Relaxed structures: Pm-3m TbZn(110) on P4/mmm TiAl(101)

4 cells of TbZn(110) on 5 of TiAl(101), with [1-10] along [10-1]; the film is strained by −1.1% and −1.6% in the plane and +1.0% along its normal. The learned potential PET-MAD placed the film on the substrate, for up to three pairs of terminations. DFT then relaxed up to 6 Å on each side of the interface, with the rest of the substrate held and the rest of the film rigid, and the same atoms of each slab alone.

The interface (25 Al, 20 Tb, 25 Ti and 20 Zn atoms), relaxed in r2SCAN+rVV10:
90
Lattice="0 4.9365 0 -14.031 0 0 0 0 35.84" pbc="T T F"
Al -12.63 1.052 6.926
Al -9.823 1.052 6.926
Al -7.017 1.052 6.926
Al -4.211 1.052 6.926
Al -1.405 1.052 6.926
Ti -11.226 3.506 7.047
Ti -8.42 3.506 7.047
Ti -5.614 3.506 7.047
Ti -2.808 3.506 7.047
Ti -0.002 3.506 7.047
Ti -11.226 0.156 9.327
Ti -8.42 0.156 9.327
Ti -5.614 0.156 9.327
Ti -2.807 0.156 9.327
Ti -0.001 0.156 9.327
Al -12.627 2.625 9.303
Al -9.821 2.625 9.303
Al -7.015 2.625 9.303
Al -4.208 2.625 9.303
Al -1.402 2.625 9.303
Ti -11.225 1.746 11.616
Ti -8.419 1.746 11.616
Ti -5.612 1.746 11.616
Ti -2.806 1.746 11.616
Ti 0 1.746 11.616
Al -12.628 4.214 11.616
Al -9.822 4.214 11.616
Al -7.016 4.214 11.616
Al -4.209 4.214 11.616
Al -1.403 4.214 11.616
Al -12.64 0.85 13.924
Al -9.822 0.841 13.862
Al -7.005 0.85 13.923
Ti -11.242 3.314 13.866
Ti -8.402 3.314 13.865
Ti -5.598 3.309 13.949
Ti -0.015 3.309 13.95
Al -4.209 0.843 13.985
Al -1.405 0.843 13.985
Ti -2.807 3.301 13.989
Al -9.822 2.438 15.974
Al -12.514 2.439 16.183
Al -7.131 2.439 16.181
Ti -11.183 4.917 16.168
Ti -8.461 4.917 16.167
Al -4.28 2.43 16.312
Al -1.335 2.43 16.313
Ti -13.958 4.886 16.294
Ti -5.687 4.886 16.292
Ti -2.808 4.87 16.343
Zn -4.44 4.247 18.651
Zn -1.18 4.247 18.651
Zn -11.808 4.262 18.68
Zn -7.85 4.262 18.682
Tb -9.828 1.824 18.763
Tb -13.463 1.819 18.909
Tb -6.189 1.819 18.908
Tb -2.81 1.818 18.943
Tb -9.829 4.284 21.234
Zn -11.576 1.811 21.337
Zn -8.079 1.811 21.336
Tb -13.371 4.274 21.323
Tb -6.285 4.274 21.323
Tb -2.812 4.272 21.316
Zn -4.536 1.804 21.433
Zn -1.087 1.804 21.434
Tb -13.335 1.823 23.852
Tb -9.827 1.823 23.852
Tb -6.319 1.823 23.852
Tb -2.812 1.823 23.852
Zn -11.581 4.291 23.852
Zn -8.073 4.291 23.852
Zn -4.566 4.291 23.852
Zn -1.058 4.291 23.852
Tb -13.336 4.288 26.357
Tb -9.828 4.288 26.357
Tb -6.321 4.288 26.357
Tb -2.813 4.288 26.357
Zn -11.579 1.822 26.457
Zn -8.071 1.822 26.457
Zn -4.563 1.822 26.457
Zn -1.056 1.822 26.457
Zn -11.583 4.286 28.808
Zn -8.076 4.286 28.808
Zn -4.568 4.286 28.808
Zn -1.06 4.286 28.808
Tb -13.336 1.818 28.934
Tb -9.829 1.818 28.934
Tb -6.321 1.818 28.934
Tb -2.813 1.818 28.934

The strained slab of Pm-3m TbZn(110) alone (20 Tb and 20 Zn atoms), relaxed in r2SCAN+rVV10:
40
Lattice="0 4.9365 0 -14.031 0 0 0 0 24" pbc="T T F"
Tb -13.339 1.751 6.977
Tb -9.832 1.751 6.977
Tb -6.324 1.751 6.977
Tb -2.816 1.751 6.977
Zn -11.585 4.219 7.06
Zn -8.077 4.219 7.06
Zn -4.57 4.219 7.06
Zn -1.062 4.219 7.06
Zn -11.585 1.753 9.424
Zn -8.078 1.753 9.424
Zn -4.57 1.753 9.424
Zn -1.062 1.753 9.424
Tb -13.339 4.221 9.51
Tb -9.832 4.221 9.51
Tb -6.324 4.221 9.51
Tb -2.816 4.221 9.51
Tb -13.339 1.754 11.999
Tb -9.831 1.754 11.999
Tb -6.324 1.754 11.999
Tb -2.816 1.754 11.999
Zn -11.585 4.222 11.999
Zn -8.078 4.222 11.999
Zn -4.57 4.222 11.999
Zn -1.062 4.222 11.999
Tb -13.34 4.219 14.503
Tb -9.832 4.219 14.503
Tb -6.325 4.219 14.503
Tb -2.817 4.219 14.503
Zn -11.583 1.753 14.603
Zn -8.075 1.753 14.603
Zn -4.567 1.753 14.603
Zn -1.06 1.753 14.603
Zn -11.588 4.217 16.954
Zn -8.08 4.217 16.954
Zn -4.572 4.217 16.954
Zn -1.064 4.217 16.954
Tb -13.341 1.749 17.08
Tb -9.833 1.749 17.08
Tb -6.325 1.749 17.08
Tb -2.817 1.749 17.08
